Relaxed structures: P63/mmc TaS2(0001) on Pnnm NiSb2(010)

12 cells of TaS2(0001) on 6 of NiSb2(010), with [1-210] along [100]; the film is strained by +3.8% and +0.3% in the plane and −1.5% along its normal. The learned potential PET-MAD placed the film on the substrate, for up to three pairs of terminations. DFT then relaxed up to 6 Å on each side of the interface, with the rest of the substrate held and the rest of the film rigid, and the same atoms of each slab alone.

The interface (24 Ni, 48 S, 48 Sb and 24 Ta atoms), relaxed in r2SCAN+rVV10:
144
Lattice="0 10.344 0 -11.5439 0 0 0 0 35.84" pbc="T T F"
Sb -7.698 3.718 6.555
Sb -3.85 3.718 6.555
Sb -0.002 3.718 6.555
Sb -7.698 8.89 6.555
Sb -3.85 8.89 6.555
Sb -0.002 8.89 6.555
Ni -9.622 2.536 7.661
Ni -5.774 2.536 7.661
Ni -1.926 2.536 7.661
Ni -9.622 7.708 7.661
Ni -5.774 7.708 7.661
Ni -1.926 7.708 7.661
Sb -7.696 0.966 8.187
Sb -3.848 0.966 8.187
Sb 0 0.966 8.187
Sb -7.696 6.138 8.187
Sb -3.848 6.138 8.187
Sb 0 6.138 8.187
Sb -9.621 3.743 9.784
Sb -5.773 3.743 9.784
Sb -1.925 3.743 9.784
Sb -9.621 8.915 9.784
Sb -5.773 8.915 9.784
Sb -1.925 8.915 9.784
Ni -7.697 0.005 10.629
Ni -3.849 0.005 10.629
Ni -0.001 0.005 10.629
Ni -7.697 5.177 10.629
Ni -3.849 5.177 10.629
Ni -0.001 5.177 10.629
Sb -9.62 1.45 11.503
Sb -5.772 1.45 11.503
Sb -1.924 1.45 11.503
Sb -9.62 6.622 11.503
Sb -5.772 6.622 11.503
Sb -1.924 6.622 11.503
Sb -11.531 4.045 12.884
Sb -7.694 4.05 12.903
Sb -3.854 4.048 12.89
Sb -7.693 9.239 12.906
Sb -3.846 9.218 12.889
Sb 0.001 9.216 12.886
Ni -1.919 2.599 13.724
Ni -9.613 7.773 13.741
Ni -5.772 7.775 13.743
Ni -9.608 2.584 13.766
Ni -5.774 2.586 13.767
Ni -1.923 7.753 13.764
Sb -3.831 1.171 14.617
Sb -0.006 1.169 14.609
Sb -11.523 6.333 14.617
Sb -3.865 6.332 14.629
Sb -7.688 6.358 14.633
Sb -7.69 1.15 14.685
Sb -1.915 3.557 16.149
Sb -9.629 3.609 16.174
Sb -5.751 3.607 16.172
Sb -9.607 8.734 16.165
Sb -5.771 8.749 16.17
Sb -1.912 8.775 16.169
Ni -7.687 5.096 16.717
Ni -0.001 5.105 16.737
Ni -11.527 10.262 16.711
Ni -3.838 10.27 16.726
Ni -3.835 5.099 16.75
Ni -7.69 10.263 16.832
Sb -1.907 6.286 17.744
Sb -9.669 1.132 17.769
Sb -5.705 1.135 17.775
Sb -1.903 1.102 17.76
Sb -9.621 6.291 17.773
Sb -5.768 6.302 17.77
S -7.608 2.845 20.324
S -1.82 2.835 20.27
S -10.456 4.558 20.332
S -10.461 7.993 20.313
S -4.729 7.995 20.344
S -7.61 9.706 20.335
S -1.827 9.719 20.291
S -10.442 1.128 20.365
S -4.761 1.132 20.366
S -4.73 4.556 20.355
S -7.607 6.299 20.366
S -1.839 6.304 20.362
Ta -2.752 1.106 21.833
Ta -11.474 9.704 21.849
Ta -8.486 1.106 21.893
Ta -11.476 2.865 21.855
Ta -5.7 2.861 21.903
Ta -2.78 4.511 21.856
Ta -8.515 4.572 21.893
Ta -11.411 6.279 21.858
Ta -5.702 6.272 21.923
Ta -8.528 7.999 21.904
Ta -2.783 8.061 21.873
Ta -5.701 9.718 21.888
S -10.477 1.113 23.337
S -1.837 6.281 23.334
S -4.701 1.109 23.358
S -7.617 2.84 23.424
S -1.836 2.817 23.376
S -10.489 4.552 23.386
S -4.687 4.556 23.409
S -7.61 6.283 23.448
S -10.498 8.016 23.38
S -4.703 8.006 23.396
S -7.606 9.722 23.429
S -1.826 9.753 23.388
S -6.656 1.111 26.361
S -0.884 1.111 26.361
S -9.542 2.836 26.361
S -3.77 2.836 26.361
S -6.656 4.559 26.361
S -0.884 4.559 26.361
S -9.542 6.284 26.361
S -3.77 6.284 26.361
S -6.656 8.008 26.361
S -0.884 8.008 26.361
S -9.542 9.732 26.361
S -3.77 9.732 26.361
Ta -8.592 1.113 27.882
Ta -2.82 1.113 27.882
Ta -11.478 2.837 27.882
Ta -5.706 2.837 27.882
Ta -8.592 4.561 27.882
Ta -2.82 4.561 27.882
Ta -11.478 6.285 27.882
Ta -5.706 6.285 27.882
Ta -8.592 8.009 27.882
Ta -2.82 8.009 27.882
Ta -11.478 9.733 27.882
Ta -5.706 9.733 27.882
S -6.655 1.11 29.421
S -0.883 1.11 29.421
S -9.541 2.834 29.421
S -3.769 2.834 29.421
S -6.655 4.558 29.421
S -0.883 4.558 29.421
S -9.541 6.282 29.421
S -3.769 6.282 29.421
S -6.655 8.006 29.421
S -0.883 8.006 29.421
S -9.541 9.73 29.421
S -3.769 9.73 29.421

The strained slab of P63/mmc TaS2(0001) alone (48 S and 24 Ta atoms), relaxed in r2SCAN+rVV10:
72
Lattice="0 10.344 0 -11.5439 0 0 0 0 22.4" pbc="T T F"
S -10.47 1.073 6.652
S -4.698 1.072 6.652
S -7.585 2.796 6.652
S -1.813 2.796 6.652
S -10.47 4.52 6.652
S -4.698 4.52 6.652
S -7.585 6.244 6.652
S -1.812 6.244 6.652
S -10.471 7.968 6.652
S -4.699 7.968 6.652
S -7.585 9.692 6.652
S -1.813 9.691 6.652
Ta -8.543 1.071 8.191
Ta -2.77 1.072 8.191
Ta -11.43 2.796 8.191
Ta -5.658 2.796 8.191
Ta -8.543 4.52 8.191
Ta -2.771 4.521 8.191
Ta -11.43 6.243 8.191
Ta -5.657 6.244 8.191
Ta -8.543 7.968 8.191
Ta -2.772 7.967 8.191
Ta -11.429 9.693 8.191
Ta -5.658 9.692 8.191
S -10.472 1.073 9.718
S -4.7 1.073 9.718
S -7.587 2.796 9.719
S -1.815 2.797 9.719
S -10.472 4.52 9.718
S -4.7 4.52 9.718
S -7.586 6.245 9.718
S -1.814 6.245 9.719
S -10.473 7.968 9.718
S -4.701 7.968 9.719
S -7.586 9.692 9.719
S -1.814 9.692 9.718
S -6.741 1.074 12.671
S -0.969 1.074 12.671
S -9.627 2.798 12.671
S -3.855 2.798 12.671
S -6.741 4.522 12.671
S -0.969 4.522 12.671
S -9.627 6.246 12.671
S -3.855 6.246 12.671
S -6.741 7.97 12.671
S -0.969 7.97 12.671
S -9.627 9.694 12.671
S -3.855 9.694 12.671
Ta -8.676 1.075 14.192
Ta -2.904 1.075 14.192
Ta -5.79 2.799 14.192
Ta -0.018 2.799 14.192
Ta -8.676 4.523 14.192
Ta -2.904 4.523 14.192
Ta -5.79 6.247 14.192
Ta -0.018 6.247 14.192
Ta -8.676 7.971 14.192
Ta -2.904 7.971 14.192
Ta -5.79 9.695 14.192
Ta -0.018 9.695 14.192
S -6.74 1.072 15.731
S -0.968 1.072 15.731
S -9.626 2.796 15.731
S -3.854 2.796 15.731
S -6.74 4.52 15.731
S -0.968 4.52 15.731
S -9.626 6.244 15.731
S -3.854 6.244 15.731
S -6.74 7.968 15.731
S -0.968 7.968 15.731
S -9.626 9.692 15.731
S -3.854 9.692 15.731
